Relaxed structures from a DFT study of gaseous In(NMe2)2; name: bis(dimethylamido)indium

They can include metastable forms and fragments. An ion may have rearranged or come apart. Learned potentials proposed many of the starting structures.

The neutral form of In(NMe2)2 (4 C, 12 H, 1 In and 2 N atoms, doublet), relaxed in ωB97X-D3(BJ):
19
pbc="F F F"
In -0.262 -0.645 -1.293
C 2.647 0.349 -1.619
N 1.456 0.389 -0.795
C 1.341 1.634 -0.056
H 2.698 1.181 -2.352
H 3.557 0.417 -0.99
H 2.702 -0.597 -2.181
H 0.406 1.656 0.526
H 1.355 2.53 -0.71
H 2.182 1.741 0.657
C -1.019 -0.827 1.654
N -1.553 -0.628 0.319
C -2.93 -1.062 0.209
H -1.571 -0.208 2.39
H -1.091 -1.88 1.998
H 0.041 -0.53 1.698
H -3.579 -0.475 0.889
H -3.073 -2.132 0.471
H -3.307 -0.916 -0.816

The cation of In(NMe2)2 (4 C, 12 H, 1 In and 2 N atoms, charge +1, singlet), relaxed in ωB97X-D3(BJ):
19
pbc="F F F"
In 0.001 -0.005 0.017
C 2.757 0.744 -0.774
N 1.647 0.977 0.152
C 2.001 1.728 1.357
H 3.165 1.712 -1.107
H 2.422 0.197 -1.669
H 3.567 0.167 -0.296
H 2.394 2.717 1.07
H 2.771 1.204 1.949
H 1.122 1.892 1.999
C -1.947 -2.225 0.3
N -1.655 -0.923 -0.302
C -2.811 -0.245 -0.89
H -1.035 -2.692 0.704
H -2.358 -2.901 -0.467
H -2.682 -2.134 1.118
H -2.524 0.715 -1.345
H -3.592 -0.052 -0.134
H -3.243 -0.876 -1.685

The anion of In(NMe2)2 (4 C, 12 H, 1 In and 2 N atoms, charge -1, singlet), relaxed in ωB97X-D3(BJ):
19
pbc="F F F"
In -0.326 -0.836 -1.649
C 2.583 0.389 -1.549
N 1.3 0.401 -0.913
C 1.174 1.497 0.003
H 2.825 1.348 -2.076
H 3.43 0.217 -0.837
H 2.635 -0.415 -2.307
H 0.15 1.548 0.407
H 1.39 2.486 -0.476
H 1.871 1.43 0.877
C -0.87 -0.724 1.53
N -1.439 -0.75 0.214
C -2.84 -1.043 0.25
H -1.27 0.102 2.172
H -1.066 -1.667 2.103
H 0.223 -0.596 1.478
H -3.445 -0.251 0.762
H -3.081 -1.996 0.787
H -3.244 -1.14 -0.775
